Relaxed structures: GaAs0.3125Sb0.6875/In0.5Al0.5As on In0.25Ga0.75As(001)

Each layer is strained to the substrate's lattice, and an alloy is one quasirandom cell.

A superlattice of the two layers (Al12As33Ga24In12Sb15), relaxed in r2SCAN:
96
Lattice="8.1459 0 0 0 8.1459 0 0 0 36.3974" pbc="T T T"
Ga 8.129 4.121 0.713
Ga 4.086 4.086 0.799
Ga 0.054 8.099 0.833
Ga 4.008 8.127 0.879
Sb 2.003 4.108 2.326
As 2.01 8.096 2.335
Sb 6.141 4.101 2.372
Sb 6.126 8.124 2.424
Ga 1.948 1.944 3.778
Ga 6.223 2.065 3.949
Ga 2.025 6.184 3.908
Ga 6.112 6.087 4.042
As 0.063 2.043 5.363
Sb 4.036 2.042 5.351
As 0.036 6.108 5.386
As 4.03 6.097 5.381
Ga 0.018 0.006 6.75
Ga 0.093 4.076 6.822
Ga 4.068 8.056 6.823
Ga 3.966 4.154 6.895
As 2.015 4.092 8.372
Sb 6.118 4.087 8.4
Sb 2.023 8.14 8.386
Sb 6.133 8.137 8.371
Ga 2.031 2.142 9.868
Ga 2.021 6.016 9.883
Ga 6.107 2.015 9.988
Ga 6.125 6.136 10.006
Sb 4.027 2.025 11.539
Sb 0.045 6.115 11.549
Sb 4.03 6.125 11.543
Sb 0.038 2.033 11.551
Ga 4.075 4.071 13.111
Ga 8.143 4.087 13.125
Ga 3.943 0.005 13.21
Ga 0.125 8.131 13.187
Sb 2.04 4.077 14.703
Sb 6.105 4.094 14.704
Sb 6.122 8.133 14.68
As 2.018 8.135 14.752
Ga 1.974 1.963 16.222
Ga 6.197 2.037 16.258
Ga 6.09 6.118 16.332
Ga 2.049 6.174 16.265
As 0.01 2.104 17.699
As 0.012 6.051 17.664
As 4.056 6.138 17.744
Sb 4.085 2.013 17.77
Al 0.002 4.099 19.149
Al 4.072 4.19 19.235
In 8.123 8.131 19.24
Al 4.092 8.032 19.295
As 2.017 4.099 20.563
As 6.13 4.187 20.61
As 2.13 8.127 20.712
As 6.013 8.036 20.792
In 2.081 2.084 22.232
In 6.073 2.089 22.213
Al 6.099 6.059 22.221
In 2.05 6.066 22.278
As 8.024 6.097 23.704
As 8.145 2.037 23.781
As 4.2 5.984 23.777
As 4.082 2.145 23.899
Al 4.11 4.103 25.34
In 4.112 8.103 25.332
In 8.106 4.093 25.362
In 8.103 8.114 25.351
As 2.149 4.184 26.793
As 5.99 4.07 26.91
As 2.041 8.04 26.911
As 6.101 0.002 27.027
Al 2.073 6.07 28.342
Al 6.076 6.074 28.344
In 2.079 2.076 28.353
Al 6.073 2.071 28.353
As 8.143 5.979 29.675
As 8.036 2.155 29.791
As 4.079 6.097 29.8
As 4.193 2.042 29.915
Al 4.108 8.112 31.24
In 8.107 8.105 31.205
Al 4.114 4.102 31.268
Al 8.102 4.107 31.257
As 2.129 0.003 32.637
As 2.033 4.072 32.571
As 6.108 4.184 32.74
As 6.011 8.028 32.768
In 2.048 2.055 34.225
In 2.068 6.094 34.217
In 6.094 2.025 34.257
Al 6.083 6.116 34.278
As 8.075 6.141 35.717
As 0.013 2.01 35.849
As 4.149 6.118 35.805
As 4.055 2.021 35.883
